Relaxed point defects in SnC2N4 (Pbcn)

Each is one defect in a periodic cell, named by the atoms that it adds and removes. Nearby atoms may have rearranged, and its site needn't be the most stable one. Unless it was free, the lattice is the bulk crystal's, which may come from another functional.

One interstitial C atom (C33N64Sn16, charge +4), loosely relaxed in r2SCAN+rVV10:
113
Lattice="9.4476 -7.197 0 -9.4476 -7.197 0 0 -7.197 -11.5762" pbc="T T T"
N -3.602 -18.54 -11.192
N -1.11 -14.964 -11.228
N 8.288 -14.956 -11.201
N -3.599 -11.401 -11.226
C -2.407 -18.88 -11.018
C -2.304 -15.297 -11.035
C 7.102 -15.312 -10.99
C -2.403 -11.724 -11.029
N -1.251 -19.134 -10.885
N -3.463 -15.539 -10.88
N -1.243 -11.947 -10.862
N 5.955 -15.575 -10.819
Sn -0.016 -20.633 -10.153
Sn 0.016 -13.437 -10.155
Sn -4.722 -17.016 -10.135
Sn -4.727 -9.901 -10.126
N 1.235 -19.176 -9.364
N 1.321 -11.992 -9.382
N -5.997 -15.584 -9.341
N 3.464 -15.634 -9.3
C 2.32 -15.33 -9.178
C -7.049 -11.754 -9.237
C 2.47 -11.755 -9.179
C 2.294 -8.122 -9.233
N -5.848 -11.438 -9.062
N 1.1 -7.769 -9.069
N 1.14 -14.932 -9.003
N 3.662 -11.406 -8.968
N 5.893 -10.11 -8.352
N -1.175 -6.596 -8.357
N -1.098 -13.773 -8.336
N -3.605 -10.25 -8.323
C -2.352 -17.04 -8.151
C -2.302 -13.492 -8.125
C 7.097 -13.463 -8.114
C -2.428 -9.892 -8.104
N -1.184 -16.881 -7.96
N -3.468 -13.307 -7.942
N 5.937 -13.249 -7.873
N -1.277 -9.63 -7.908
Sn -0.025 -15.33 -7.331
Sn -4.753 -11.814 -7.319
Sn 4.876 -11.572 -7.273
Sn -0.011 -8.122 -7.335
N -6.136 -13.208 -6.517
N 1.296 -9.553 -6.51
N 1.383 -16.584 -6.438
C 2.411 -9.927 -6.339
C -6.97 -9.831 -6.31
C 2.172 -6.299 -6.333
N 1.424 -13.538 -6.054
N 3.563 -10.383 -6.076
N -5.829 -10.319 -6.107
N 0.979 -6.667 -6.104
C 2.595 -13.603 -5.89
N 3.874 -13.7 -5.781
N -1.545 -7.73 -5.582
N -0.944 -14.877 -5.463
N -3.556 -11.453 -5.529
C -2.341 -11.684 -5.353
N 5.882 -11.368 -5.429
C -2.717 -7.795 -5.426
C -2.124 -15.308 -5.217
N -1.162 -11.822 -5.225
C 7.073 -11.709 -5.234
N -3.902 -8.098 -5.061
N -1.225 -4.789 -5.095
N 6.206 -8.466 -5.037
C -5.112 -7.503 -5.009
Sn -0.078 -13.296 -4.319
Sn -4.708 -10.22 -4.321
Sn 4.737 -9.881 -4.327
Sn 0.012 -6.232 -4.268
N -5.873 -8.218 -4.128
N 3.431 -8.376 -3.74
C -7.045 -7.959 -3.689
N 1.223 -11.978 -3.476
C 2.279 -8.144 -3.523
N 1.216 -4.74 -3.539
C 2.392 -11.723 -3.375
C 2.369 -4.529 -3.354
N 1.092 -7.812 -3.276
N 1.322 -14.993 -3.245
N 3.584 -11.4 -3.226
N -5.887 -11.41 -3.127
N -1.08 -13.818 -2.572
N -3.64 -10.201 -2.557
N -1.151 -6.64 -2.581
N 5.837 -10.181 -2.546
C -2.445 -9.835 -2.367
C 7.024 -9.82 -2.373
C -2.336 -6.269 -2.398
C -2.261 -13.428 -2.342
N 8.185 -9.554 -2.257
N -3.492 -5.998 -2.27
N -3.397 -13.129 -2.166
N -1.303 -9.577 -2.177
Sn 0.011 -8.109 -1.426
Sn -4.717 -4.509 -1.421
Sn -0.068 -0.922 -1.359
Sn 4.717 -4.537 -1.334
N -6.013 -6.02 -0.764
N 1.261 -2.392 -0.802
N 1.269 -9.603 -0.73
N 3.498 -6.062 -0.668
C 2.421 -9.855 -0.551
C -7.166 -6.269 -0.589
C 2.402 -2.643 -0.558
C 2.33 -6.279 -0.534
N -8.359 -6.602 -0.375
N 1.129 -6.585 -0.363
N 3.607 -10.204 -0.339
N 3.576 -2.997 -0.307

One interstitial C atom (C33N64Sn16, charge +3, atomic moments summing to 0.6 μB), loosely relaxed in r2SCAN+rVV10:
113
Lattice="9.4476 -7.197 0 -9.4476 -7.197 0 0 -7.197 -11.5762" pbc="T T T"
N -3.603 -18.56 -11.21
N -1.111 -14.97 -11.227
N 8.304 -14.974 -11.229
N -3.598 -11.407 -11.225
C -2.412 -18.91 -11.022
C -2.297 -15.32 -11.014
C 7.12 -15.331 -11.014
C -2.402 -11.727 -11.033
N -1.26 -19.171 -10.872
N -1.241 -11.953 -10.876
N -3.449 -15.581 -10.84
N 5.973 -15.593 -10.835
Sn 0.01 -13.448 -10.155
Sn -0.013 -20.668 -10.148
Sn -4.719 -17.06 -10.107
Sn -4.727 -9.902 -10.135
N 1.245 -19.212 -9.366
N 1.305 -11.99 -9.389
N 3.461 -15.631 -9.337
N 3.434 -8.435 -9.335
C 2.314 -15.337 -9.208
C -7.043 -11.771 -9.236
C 2.457 -11.779 -9.172
C 2.279 -8.165 -9.216
N -5.846 -11.438 -9.057
N 1.133 -14.95 -9.026
N 1.089 -7.803 -9.047
N 3.653 -11.457 -8.949
N -1.168 -6.613 -8.362
N -1.084 -13.735 -8.322
N -3.616 -10.234 -8.334
N 5.871 -10.167 -8.325
C -2.388 -17.026 -8.123
C -2.287 -13.453 -8.106
C 7.101 -13.484 -8.119
C -2.436 -9.887 -8.11
N -1.234 -16.788 -7.951
N -3.451 -13.268 -7.914
N 5.942 -13.276 -7.88
N -1.283 -9.638 -7.912
Sn 0.008 -15.283 -7.292
Sn -4.754 -11.779 -7.3
Sn -0.026 -8.129 -7.299
Sn 4.836 -11.647 -7.229
N 1.324 -16.682 -6.469
N -6.115 -13.192 -6.498
N 1.277 -9.565 -6.478
C 2.398 -9.931 -6.32
C -6.999 -9.846 -6.332
C 2.19 -6.287 -6.329
N 1.333 -13.7 -6.092
N 3.555 -10.377 -6.076
N -5.834 -10.275 -6.135
N 1.001 -6.656 -6.11
C 2.537 -13.7 -5.999
N 3.794 -13.679 -5.878
N -1.004 -14.891 -5.46
N -3.563 -11.38 -5.509
N -1.463 -7.708 -5.528
N 5.87 -11.391 -5.406
C -2.655 -7.765 -5.373
C -2.357 -11.653 -5.324
C -2.18 -15.311 -5.223
N -1.185 -11.834 -5.191
C 7.069 -11.709 -5.221
N 6.144 -8.458 -5.052
N -3.858 -8.013 -5.101
N -1.223 -4.766 -5.081
C -5.059 -7.326 -4.939
Sn -0.054 -13.323 -4.357
Sn -4.725 -10.086 -4.347
Sn 4.732 -9.883 -4.32
Sn -0.014 -6.268 -4.296
N -5.862 -8.136 -4.107
N 3.419 -8.391 -3.712
C -7.024 -7.935 -3.647
N 1.25 -4.806 -3.566
N 1.264 -11.987 -3.532
C 2.264 -8.164 -3.512
C 2.428 -11.737 -3.4
C 2.386 -4.523 -3.388
N 1.073 -7.84 -3.278
N 1.311 -15.026 -3.234
N 3.616 -11.409 -3.222
N -5.887 -11.339 -3.157
N -1.05 -13.795 -2.577
N -3.645 -10.143 -2.576
N -1.134 -6.613 -2.555
N 5.851 -10.181 -2.539
C -2.23 -13.4 -2.358
C -2.447 -9.802 -2.373
C 7.039 -9.816 -2.376
C -2.323 -6.259 -2.372
N 8.198 -9.542 -2.271
N -3.367 -13.093 -2.191
N -1.3 -9.567 -2.174
N -3.482 -6.001 -2.243
Sn 0.012 -8.108 -1.427
Sn -4.708 -4.512 -1.418
Sn 4.724 -4.498 -1.379
Sn -0.025 -0.916 -1.394
N -6 -6.018 -0.751
N 1.26 -2.408 -0.766
N 1.272 -9.6 -0.726
N 3.491 -6.029 -0.723
C 2.424 -9.854 -0.554
C -7.152 -6.271 -0.574
C 2.329 -6.261 -0.561
C 2.405 -2.654 -0.537
N -8.342 -6.611 -0.363
N 1.136 -6.584 -0.362
N 3.611 -10.202 -0.344
N 3.584 -3.002 -0.294

One interstitial Sn atom (C32N64Sn17, charge +4), loosely relaxed in r2SCAN+rVV10:
113
Lattice="9.4476 -7.197 0 -9.4476 -7.197 0 0 -7.197 -11.5762" pbc="T T T"
N 8.281 -15.041 -11.259
N -3.618 -18.557 -11.203
N -1.124 -14.927 -11.213
N -3.61 -11.444 -11.193
C 7.1 -15.384 -11.026
C -2.322 -15.247 -11.027
C -2.407 -11.706 -10.987
C -2.452 -18.95 -10.945
N -3.481 -15.482 -10.883
N 5.952 -15.624 -10.802
N -1.233 -11.866 -10.789
N -1.322 -19.25 -10.72
Sn 4.662 -17.111 -10.178
Sn -4.712 -16.996 -10.205
Sn -0.004 -13.435 -10.218
Sn -0.036 -6.383 -10.141
N 3.353 -15.666 -9.387
N -6.008 -15.61 -9.355
N -8.166 -12.159 -9.314
C 2.231 -15.317 -9.223
C -7.036 -11.817 -9.184
C 2.27 -8.228 -9.212
N 1.068 -14.869 -8.999
N 1.165 -11.942 -9.045
C 2.37 -11.664 -9.046
N -5.862 -11.39 -8.988
N 3.546 -11.365 -8.992
N 1.058 -7.954 -9.034
N 5.823 -10.147 -8.378
N -1.185 -6.815 -8.355
N -3.591 -10.184 -8.324
C -2.467 -16.91 -8.168
C 7.106 -13.582 -8.163
N -1.045 -13.373 -8.2
C -2.317 -13.254 -8.066
N 5.968 -13.234 -8.063
C -2.408 -10.059 -8.084
N -1.34 -16.554 -8.03
N -3.474 -13.122 -7.895
N -1.21 -9.984 -7.783
Sn 4.877 -11.691 -7.27
Sn 0.005 -15.232 -7.226
Sn -4.866 -11.693 -7.172
Sn 0.007 -11.663 -7.225
Sn 0.007 -8.158 -7.224
N 1.221 -9.984 -6.672
N 3.487 -13.126 -6.552
N 1.355 -16.552 -6.428
C 2.329 -13.257 -6.388
N -5.952 -13.234 -6.38
C 2.418 -10.058 -6.367
N 1.057 -13.378 -6.258
C -6.966 -9.71 -6.282
C 2.356 -6.383 -6.287
N 3.6 -10.181 -6.125
N -5.81 -10.143 -6.066
N 1.197 -6.809 -6.1
N -1.058 -14.876 -5.458
N -3.534 -11.364 -5.454
N 5.874 -11.39 -5.456
N -1.154 -11.946 -5.413
C -2.358 -11.664 -5.406
N -1.047 -7.949 -5.416
C 7.049 -11.812 -5.262
C -2.22 -15.322 -5.23
C -2.259 -8.224 -5.238
N 6.104 -8.472 -5.061
N -3.429 -8.41 -5.096
N -1.266 -4.952 -5.136
Sn 4.796 -9.91 -4.271
Sn 0.049 -6.377 -4.313
Sn 0.016 -13.434 -4.24
Sn -4.724 -9.798 -4.241
N 1.248 -11.87 -3.666
N 1.337 -4.855 -3.729
N 3.51 -8.42 -3.643
N -5.954 -8.278 -3.561
C 2.421 -11.704 -3.463
C 2.466 -4.552 -3.503
C 2.361 -8.182 -3.424
C -7.115 -8.047 -3.423
N 3.621 -11.437 -3.252
N 1.134 -14.93 -3.242
N -5.817 -11.355 -3.244
N 1.178 -7.84 -3.193
N -1.12 -13.746 -2.536
N 5.866 -10.255 -2.503
N -3.588 -10.183 -2.521
N -1.08 -6.631 -2.547
C -2.318 -13.418 -2.344
C 7.055 -9.883 -2.348
C -2.399 -9.844 -2.31
C -2.27 -6.286 -2.342
N -1.242 -2.39 -2.262
N -3.423 -6.039 -2.163
N 5.975 -5.989 -2.183
N -1.244 -9.607 -2.138
Sn 0.029 -8.12 -1.428
Sn -4.717 -4.582 -1.435
Sn 4.73 -4.496 -1.435
Sn -0.017 -0.927 -1.448
N -6.011 -6.039 -0.704
N 3.487 -5.991 -0.689
N 1.258 -2.412 -0.742
N 1.255 -9.588 -0.619
C 2.413 -2.648 -0.565
C 2.405 -9.883 -0.528
C -7.164 -6.287 -0.53
C 2.332 -6.221 -0.532
N 3.593 -10.256 -0.368
N 3.601 -2.987 -0.35
N -8.355 -6.633 -0.329
N 1.133 -6.547 -0.343

One interstitial Sn atom (C32N64Sn17, charge +2), relaxed in r2SCAN+rVV10:
113
Lattice="9.4476 -7.197 0 -9.4476 -7.197 0 0 -7.197 -11.5762" pbc="T T T"
N -3.606 -18.577 -11.216
N -1.118 -14.98 -11.232
N 8.334 -14.985 -11.218
N -3.606 -11.364 -11.204
C -2.311 -15.317 -11.052
C -2.419 -18.927 -11.019
C 7.144 -15.322 -11.014
C -2.418 -11.721 -11.014
N -1.266 -19.188 -10.865
N -3.471 -15.561 -10.917
N 5.989 -15.569 -10.852
N -1.267 -11.986 -10.861
Sn -4.726 -17.042 -10.164
Sn -0.002 -20.67 -10.131
Sn 4.727 -17.042 -10.097
Sn 0.001 -13.473 -10.131
N 1.265 -19.189 -9.395
N -5.985 -15.566 -9.41
N 1.27 -11.987 -9.396
N 3.472 -15.56 -9.343
C 2.312 -15.316 -9.208
C -7.03 -11.731 -9.242
C 2.421 -11.72 -9.243
C 2.307 -8.124 -9.25
N 3.608 -11.36 -9.052
N 1.119 -14.979 -9.027
N -5.842 -11.382 -9.046
N 1.116 -7.789 -9.046
N 5.85 -10.153 -8.371
N -1.112 -13.795 -8.343
N -3.601 -10.198 -8.321
N -1.125 -6.601 -8.327
C -2.404 -17.035 -8.159
C -2.305 -13.467 -8.154
C 7.145 -13.445 -8.097
C -2.412 -9.858 -8.123
N -1.247 -16.812 -7.979
N -3.465 -13.228 -8.006
N -1.257 -9.607 -7.956
N 5.995 -13.188 -7.89
Sn -0.004 -15.31 -7.267
Sn -4.728 -11.745 -7.285
Sn 4.733 -11.63 -7.307
Sn 0.014 -8.117 -7.275
N 1.308 -16.738 -6.489
N -6.017 -13.206 -6.517
N 3.474 -13.166 -6.46
N 1.286 -9.584 -6.503
C 2.291 -13.407 -6.351
C -6.999 -9.848 -6.337
C 2.438 -9.836 -6.337
C 2.281 -6.269 -6.348
N 1.118 -13.743 -6.152
N -5.823 -10.239 -6.141
N 3.626 -10.187 -6.128
N 1.094 -6.624 -6.135
N -1.09 -15.001 -5.46
N -3.596 -11.462 -5.484
N 5.84 -11.426 -5.437
N -1.125 -7.871 -5.421
C -2.277 -15.347 -5.252
C -2.401 -11.769 -5.272
C 7.053 -11.732 -5.277
C -2.285 -8.207 -5.205
N -1.241 -11.978 -5.098
N 6.017 -8.405 -5.09
N -1.251 -4.831 -5.13
N -3.468 -8.41 -4.977
Sn -0.034 -13.487 -4.348
Sn -4.724 -10.073 -4.346
Sn 4.727 -9.845 -4.341
Sn -4.719 -6.529 -4.347
Sn 0.035 -6.289 -4.341
N -5.977 -8.404 -3.721
N 1.255 -12.033 -3.557
N 3.433 -8.409 -3.592
N 1.242 -4.787 -3.586
C -7.159 -8.203 -3.487
C 2.399 -11.738 -3.41
C 2.279 -8.152 -3.433
C 2.402 -4.572 -3.414
N 1.128 -15.067 -3.268
N 3.613 -11.434 -3.251
N -5.852 -11.457 -3.203
N 1.093 -7.804 -3.228
N -1.094 -13.819 -2.553
N 5.825 -10.191 -2.556
N -3.622 -10.236 -2.55
N -1.115 -6.547 -2.538
C -2.446 -9.844 -2.351
C -2.28 -13.462 -2.339
C 7.013 -9.836 -2.35
C -2.287 -6.212 -2.334
N -1.306 -9.536 -2.197
N -3.47 -5.974 -2.219
N 6.019 -6.003 -2.168
N -1.283 -2.383 -2.187
Sn 4.72 -11.635 -1.377
Sn 0.006 -8.109 -1.417
Sn 4.729 -4.543 -1.4
Sn -0.011 -0.918 -1.414
N -5.993 -5.991 -0.787
N 1.25 -9.614 -0.709
N 3.467 -6.028 -0.683
N 1.261 -2.408 -0.731
C -7.145 -6.246 -0.586
C 2.416 -2.658 -0.563
C 2.407 -9.837 -0.53
C 2.308 -6.267 -0.534
N -8.324 -6.597 -0.36
N 3.604 -2.998 -0.363
N 3.601 -10.153 -0.318
N 1.114 -6.595 -0.344

One interstitial Sn atom (C32N64Sn17, charge +3, atomic moments summing to 0.8 μB), loosely relaxed in r2SCAN+rVV10:
113
Lattice="9.4476 -7.197 0 -9.4476 -7.197 0 0 -7.197 -11.5762" pbc="T T T"
N -3.611 -18.571 -11.215
N 8.302 -15.037 -11.25
N -1.124 -14.95 -11.217
N -3.612 -11.426 -11.196
C -2.439 -18.95 -10.977
C 7.117 -15.375 -11.028
C -2.318 -15.279 -11.024
C -2.413 -11.71 -10.992
N -3.475 -15.525 -10.874
N -1.3 -19.237 -10.776
N 5.966 -15.615 -10.822
N -1.243 -11.895 -10.805
Sn 4.678 -17.096 -10.163
Sn -4.708 -17.04 -10.174
Sn -0.007 -13.458 -10.204
Sn -0.02 -6.353 -10.143
N -6.005 -15.631 -9.355
N 3.38 -15.637 -9.398
N -8.176 -12.107 -9.338
C 2.249 -15.315 -9.226
N 1.198 -11.948 -9.16
C -7.039 -11.784 -9.202
C 2.28 -8.212 -9.213
C 2.402 -11.707 -9.128
N 1.081 -14.894 -9.002
N -5.864 -11.377 -9.004
N 3.586 -11.415 -9.014
N 1.077 -7.902 -9.03
N 5.837 -10.173 -8.366
N -1.159 -6.74 -8.357
N -3.609 -10.151 -8.31
C -2.451 -16.945 -8.157
N -1.072 -13.484 -8.24
C 7.12 -13.541 -8.155
C -2.335 -13.334 -8.122
C -2.427 -9.943 -8.083
N -1.319 -16.605 -8.011
N -3.498 -13.167 -7.979
N 5.976 -13.231 -8.029
N -1.232 -9.839 -7.808
Sn 0.003 -15.238 -7.224
Sn -4.825 -11.706 -7.206
Sn 4.845 -11.705 -7.245
Sn 0.003 -11.615 -7.222
Sn 0.005 -8.104 -7.224
N 1.245 -9.84 -6.64
N 3.511 -13.167 -6.472
N 1.329 -16.611 -6.447
N -5.96 -13.231 -6.419
C 2.44 -9.944 -6.367
C 2.348 -13.335 -6.331
C -6.985 -9.751 -6.298
C 2.342 -6.343 -6.296
N 1.085 -13.488 -6.213
N -5.825 -10.173 -6.087
N 3.622 -10.153 -6.141
N 1.172 -6.737 -6.097
N -1.068 -14.897 -5.446
N -3.576 -11.417 -5.434
N 5.876 -11.379 -5.445
N -1.066 -7.901 -5.418
N -1.188 -11.949 -5.288
C -2.392 -11.708 -5.32
C -2.236 -15.317 -5.222
C 7.053 -11.783 -5.247
C -2.268 -8.211 -5.237
N -3.431 -8.434 -5.097
N -1.257 -4.905 -5.112
N 6.08 -8.441 -5.05
Sn 4.785 -9.9 -4.288
Sn -4.724 -9.844 -4.277
Sn 0.028 -6.352 -4.31
Sn 0.017 -13.456 -4.245
N 1.312 -4.845 -3.672
N 1.258 -11.897 -3.649
N 3.493 -8.42 -3.626
N -5.96 -8.329 -3.578
C 2.428 -11.71 -3.458
C 2.451 -4.556 -3.471
C 2.342 -8.179 -3.422
C -7.117 -8.084 -3.427
N 3.626 -11.425 -3.251
N 1.137 -14.951 -3.234
N -5.825 -11.373 -3.233
N 1.157 -7.84 -3.201
N -1.115 -13.764 -2.528
N -3.592 -10.193 -2.535
N 5.863 -10.234 -2.51
N -1.093 -6.628 -2.539
C -2.311 -13.43 -2.336
C -2.404 -9.853 -2.323
C 7.052 -9.874 -2.344
C -2.281 -6.278 -2.335
N -3.432 -6.024 -2.16
N 5.983 -5.992 -2.176
N -1.242 -2.395 -2.241
N -1.25 -9.615 -2.148
Sn 0.012 -8.127 -1.43
Sn -4.714 -4.555 -1.435
Sn 4.732 -4.499 -1.436
Sn -0.005 -0.93 -1.445
N -6.003 -6.023 -0.707
N 3.478 -5.992 -0.698
N 1.263 -2.418 -0.73
N 1.255 -9.592 -0.634
C 2.418 -2.655 -0.554
C 2.409 -9.873 -0.531
C -7.155 -6.277 -0.537
C 2.323 -6.232 -0.539
N 3.599 -10.232 -0.364
N -8.343 -6.628 -0.336
N 1.128 -6.565 -0.348
N 3.606 -2.994 -0.342

N in place of one C atom (C31N65Sn16, charge +1), loosely relaxed in r2SCAN+rVV10:
112
Lattice="9.4476 -7.197 0 -9.4476 -7.197 0 0 -7.197 -11.5762" pbc="T T T"
N -1.135 -7.873 -11.271
N -3.575 -18.606 -11.228
N -1.115 -14.981 -11.226
N -3.621 -11.379 -11.224
C 7.107 -15.334 -11.083
C -2.395 -18.953 -11.019
C -2.299 -15.336 -11.018
C -2.434 -11.731 -11.009
N 5.937 -15.501 -10.917
N -1.235 -19.202 -10.846
N -3.45 -15.599 -10.849
N -1.286 -11.994 -10.837
Sn 4.759 -17.022 -10.194
Sn -0.084 -6.399 -10.172
Sn -4.708 -17.096 -10.131
Sn 0.001 -13.483 -10.127
N 1.267 -19.117 -9.383
N -6.014 -15.614 -9.42
N 1.275 -12.004 -9.387
N 3.427 -15.684 -9.349
C 2.278 -15.383 -9.219
N -7.051 -11.728 -9.222
C 2.429 -11.744 -9.23
C 2.296 -8.122 -9.246
N -5.901 -11.463 -9.05
N 1.104 -15.005 -9.028
N 3.615 -11.395 -9.028
N 1.121 -7.734 -9.016
N -3.664 -10.222 -8.376
N -1.12 -13.792 -8.337
N 5.839 -10.185 -8.331
N -1.112 -6.588 -8.338
C -2.485 -9.834 -8.153
C -2.42 -17.044 -8.129
C -2.304 -13.442 -8.145
C 7.147 -13.432 -8.129
N -1.262 -16.799 -7.968
N -3.464 -13.185 -8
N 5.999 -13.172 -7.956
N -1.347 -9.535 -7.973
Sn -0.006 -15.305 -7.228
Sn -4.664 -11.718 -7.164
Sn 4.716 -11.685 -7.223
Sn -0.003 -8.093 -7.219
N -5.996 -13.183 -6.554
N 1.305 -16.796 -6.541
N 3.453 -13.188 -6.512
N 1.256 -9.601 -6.548
C -6.995 -9.862 -6.357
C 2.302 -6.237 -6.351
C 2.302 -13.452 -6.346
C 2.409 -9.842 -6.35
N 1.118 -13.806 -6.138
N -5.811 -10.212 -6.134
N 3.592 -10.182 -6.125
N 1.122 -6.583 -6.127
N -1.112 -15.003 -5.438
N -3.574 -11.396 -5.408
N 5.831 -11.391 -5.438
N -1.103 -7.792 -5.437
C -2.3 -15.347 -5.234
C -2.383 -11.738 -5.216
C 7.018 -11.74 -5.24
C -2.289 -8.144 -5.239
N -1.23 -11.992 -5.066
N -3.442 -8.407 -5.084
N 5.994 -8.401 -5.068
N -1.276 -4.802 -5.085
Sn 0.012 -13.498 -4.345
Sn -4.707 -9.88 -4.321
Sn 4.719 -9.884 -4.335
Sn -0.001 -6.273 -4.333
N 1.278 -12.02 -3.59
N -5.97 -8.386 -3.612
N 3.451 -8.397 -3.596
N 1.281 -4.79 -3.616
C 2.429 -11.754 -3.432
C -7.126 -8.148 -3.449
C 2.298 -8.134 -3.435
C 2.434 -4.54 -3.444
N 1.131 -15.014 -3.25
N -5.826 -11.395 -3.237
N 3.613 -11.397 -3.231
N 1.113 -7.782 -3.233
N -1.104 -13.821 -2.553
N -3.597 -10.194 -2.535
N 5.841 -10.198 -2.541
N -1.116 -6.576 -2.544
C 7.035 -9.872 -2.355
C -2.287 -13.463 -2.343
C -2.412 -9.84 -2.333
C -2.305 -6.245 -2.333
N -1.26 -9.576 -2.171
N -3.461 -6.011 -2.151
N 6.012 -5.998 -2.172
N -1.252 -2.438 -2.205
Sn -4.723 -4.515 -1.451
Sn 0.013 -0.949 -1.49
Sn -0.004 -8.081 -1.444
Sn 4.737 -4.511 -1.446
N 1.268 -9.571 -0.698
N -6.02 -5.974 -0.687
N 3.462 -5.99 -0.702
N 1.291 -2.397 -0.707
C 2.416 -9.841 -0.538
C -7.169 -6.246 -0.526
C 2.306 -6.239 -0.542
C 2.445 -2.654 -0.546
N 3.598 -10.21 -0.333
N -8.355 -6.612 -0.333
N 1.117 -6.579 -0.34
N 3.631 -3.002 -0.343

N in place of one Sn atom (C32N65Sn15, charge +1), loosely relaxed in r2SCAN+rVV10:
112
Lattice="9.4476 -7.197 0 -9.4476 -7.197 0 0 -7.197 -11.5762" pbc="T T T"
N -3.524 -18.522 -11.273
N -3.515 -11.181 -11.321
N -1.135 -14.973 -11.213
N -1.096 -7.982 -11.168
C -2.359 -11.605 -11.073
C -2.339 -15.263 -11.049
C 7.159 -15.212 -10.976
N -3.513 -15.465 -10.927
N -1.237 -11.957 -10.885
N 5.96 -15.133 -10.673
C 6.747 -11.86 -10.555
Sn 4.869 -16.794 -10.345
Sn -4.735 -16.972 -10.215
Sn 0.003 -13.451 -10.137
N 7.625 -12.258 -9.811
N -6.188 -15.473 -9.581
N 1.341 -12.001 -9.423
N 3.299 -15.919 -9.343
C 2.487 -11.704 -9.301
C 2.224 -7.782 -9.348
C 2.211 -15.453 -9.222
N -8.646 -12.394 -9.228
C -7.364 -12.203 -9.205
N -6.245 -11.847 -9.082
N 3.671 -11.319 -9.118
N 1.085 -14.953 -9.009
N 0.343 -6.385 -8.919
N 1.063 -7.541 -8.822
C 7.471 -12.967 -8.615
N -3.787 -10.275 -8.461
N 5.807 -10.038 -8.412
N -0.838 -6.618 -8.411
N -1.126 -13.668 -8.325
C -2.465 -16.862 -8.17
C -2.34 -13.406 -8.194
C -2.619 -9.905 -8.175
N -3.527 -13.237 -8.107
N -1.475 -9.627 -7.966
N -1.322 -16.616 -7.949
N 6.513 -13.042 -7.797
Sn 4.895 -11.747 -7.368
Sn -4.776 -11.808 -7.267
Sn 0.008 -15.186 -7.193
Sn -0.1 -8.393 -7.058
N 3.528 -13.2 -6.702
N 1.282 -9.838 -6.705
N 1.243 -16.767 -6.557
N -6.026 -13.334 -6.518
C 2.458 -9.972 -6.464
C 2.387 -13.419 -6.414
C -7.074 -9.915 -6.415
C 2.282 -6.436 -6.32
N -5.907 -10.336 -6.211
N 3.648 -10.228 -6.235
N 1.209 -13.739 -6.111
N 1.101 -6.808 -6.1
N -3.615 -11.437 -5.534
N 5.912 -11.375 -5.529
N -1.069 -14.911 -5.395
N -1.164 -7.922 -5.36
C -2.426 -11.766 -5.286
C 7.073 -11.782 -5.287
C -2.261 -15.276 -5.244
N -3.547 -8.44 -5.167
N 6.031 -8.366 -5.163
C -2.383 -8.212 -5.244
N -1.277 -11.99 -5.068
N -1.239 -4.896 -5.095
Sn -4.765 -9.966 -4.403
Sn 4.792 -9.882 -4.421
Sn 0.063 -13.424 -4.282
Sn -0.004 -6.37 -4.305
N -6.051 -8.507 -3.703
N 3.452 -8.42 -3.734
N 1.296 -4.882 -3.676
N 1.295 -11.867 -3.649
C 2.465 -11.671 -3.499
C -7.169 -8.162 -3.468
C 2.307 -8.207 -3.481
C 2.447 -4.637 -3.496
N -5.813 -11.495 -3.295
N 3.667 -11.377 -3.322
N 1.141 -14.924 -3.191
N 1.121 -7.889 -3.222
N -3.607 -10.237 -2.618
N 5.879 -10.141 -2.616
N -1.062 -6.629 -2.515
N -1.018 -13.608 -2.434
C -2.433 -9.875 -2.365
C 7.051 -9.717 -2.394
C -2.231 -13.366 -2.275
C -2.238 -6.23 -2.338
N 8.174 -9.368 -2.217
N -3.375 -5.913 -2.218
N -1.294 -9.615 -2.13
N 6.033 -6.026 -2.138
Sn -4.708 -11.733 -1.501
Sn 4.761 -11.654 -1.496
Sn 0.009 -8.147 -1.415
Sn -9.367 -7.964 -1.303
N 1.293 -2.429 -0.761
N -5.824 -5.971 -0.737
N 3.472 -5.977 -0.676
N 1.251 -9.627 -0.609
C -6.983 -6.29 -0.56
C 2.447 -2.668 -0.614
C 2.428 -9.819 -0.522
C 2.319 -6.253 -0.531
N -5.791 -10.179 -0.422
N 3.644 -10.096 -0.402
N 1.137 -6.62 -0.331
N -8.105 -6.678 -0.236
